Relaxed crystal structures

TaMn3Co4 (I4/mmm), relaxed in revTPSS:
{"group": "I4/mmm", "cell": {"a": 5.103, "c": 7.004}, "sites": [["Ta", "2a", 0, 0, 0], ["Mn", "2b", 0, 0, 0.5], ["Mn", "4c", 0, 0.5, 0], ["Co", "8f", 0.25, 0.25, 0.25]]}
